Relaxed crystal structures

ZrTi3N4 (Cmmm), relaxed in r2SCAN+rVV10:
{"group": "Cmmm", "cell": {"a": 6.115, "b": 8.644, "c": 3.06}, "sites": [["Zr", "2a", 0, 0, 0], ["Ti", "2b", 0.5, 0, 0], ["Ti", "4f", 0.25, 0.25, 0.5], ["N", "4h", 0.262, 0, 0.5], ["N", "4i", 0, 0.256, 0]]}

ZrTi2Ga5 (I4/mmm), relaxed in r2SCAN+rVV10:
{"group": "I4/mmm", "cell": {"a": 3.951, "c": 16.465}, "sites": [["Zr", "2a", 0, 0, 0], ["Ti", "4e", 0, 0, 0.2428], ["Ga", "2b", 0, 0, 0.5], ["Ga", "8g", 0, 0.5, 0.1319]]}

ZrTi2Ga5 (P4/mbm), relaxed in r2SCAN+rVV10:
{"group": "P4/mbm", "cell": {"a": 11.318, "c": 4.039}, "sites": [["Zr", "4g", 0.3821, 0.8821, 0], ["Ti", "8i", 0.1417, 0.1131, 0], ["Ga", "4g", 0.1259, 0.6259, 0], ["Ga", "2b", 0, 0, 0.5], ["Ga", "2c", 0, 0.5, 0.5], ["Ga", "4h", 0.2469, 0.7469, 0.5], ["Ga", "8j", 0.2365, -0.0138, 0.5]]}

ZrTi2Ga5 (I4/mmm), relaxed in r2SCAN:
{"group": "I4/mmm", "cell": {"a": 3.964, "c": 16.521}, "sites": [["Zr", "2a", 0, 0, 0], ["Ti", "4e", 0, 0, 0.2427], ["Ga", "2b", 0, 0, 0.5], ["Ga", "8g", 0, 0.5, 0.1321]]}

ZrTi2Ge (Cmcm), relaxed in r2SCAN+rVV10:
{"group": "Cmcm", "cell": {"a": 3.843, "b": 19.449, "c": 3.831}, "sites": [["Zr", "4c", 0, 0.1963, 0.25], ["Ti", "4c", 0, 0.5566, 0.25], ["Ti", "4c", 0, 0.9421, 0.25], ["Ge", "4c", 0, 0.3411, 0.25]]}

ZrTiB4 (P6/mmm), relaxed in r2SCAN+rVV10:
{"group": "P6/mmm", "cell": {"a": 3.093, "c": 6.775}, "sites": [["Zr", "1a", 0, 0, 0], ["Ti", "1b", 0, 0, 0.5], ["B", "4h", "1/3", "2/3", 0.2665]]}

ZrTiAl (P63/mmc), relaxed in r2SCAN+rVV10:
{"group": "P6_3/mmc", "cell": {"a": 4.675, "c": 5.837}, "sites": [["Zr", "2a", 0, 0, 0], ["Ti", "2c", "1/3", "2/3", 0.25], ["Al", "2d", "1/3", "2/3", 0.75]]}

ZrTi2 (P6/mmm), no spin, relaxed in r2SCAN+rVV10:
{"group": "P6/mmm", "cell": {"a": 4.705, "c": 3}, "sites": [["Zr", "1a", 0, 0, 0], ["Ti", "2d", "1/3", "2/3", 0.5]]}

ZrTiPd (Amm2), relaxed in r2SCAN+rVV10:
{"group": "Amm2", "cell": {"a": 8.579, "b": 5.445, "c": 9.192}, "sites": [["Zr", "4c", 0.1933, 0, 0], ["Zr", "4c", 0.3119, 0, 0.3349], ["Ti", "2a", 0, 0, 0.4885], ["Ti", "2b", 0.5, 0, 0.8067], ["Ti", "4d", 0, 0.2434, 0.252], ["Pd", "4c", 0.2455, 0, 0.6633], ["Pd", "4e", 0.5, 0.2433, 0.0565]]}

ZrTiPd (P4/nmm), relaxed in r2SCAN+rVV10:
{"group": "P4/nmm", "origin": 2, "cell": {"a": 3.178, "c": 10.57}, "sites": [["Zr", "2c", 0.25, 0.25, 0.1023], ["Ti", "2c", 0.25, 0.25, 0.4209], ["Pd", "2c", 0.25, 0.25, 0.722]]}

ZrTi (Pm-3m), no spin, relaxed in r2SCAN+rVV10:
{"group": "Pm-3m", "cell": {"a": 3.41}, "sites": [["Zr", "1a", 0, 0, 0], ["Ti", "1b", 0.5, 0.5, 0.5]]}

ZrTi2Ge (P42/n), relaxed in r2SCAN+rVV10:
{"group": "P4_2/n", "origin": 2, "cell": {"a": 10.476, "c": 5.357}, "sites": [["Ti", "8g", 0.171, 0.6456, 0.7073], ["Zr", "8g", 0.1006, 0.2801, 0.5271], ["Ti", "8g", 0.0721, 0.5343, 0.2471], ["Ge", "8g", 0.0372, 0.2964, 0.036]]}
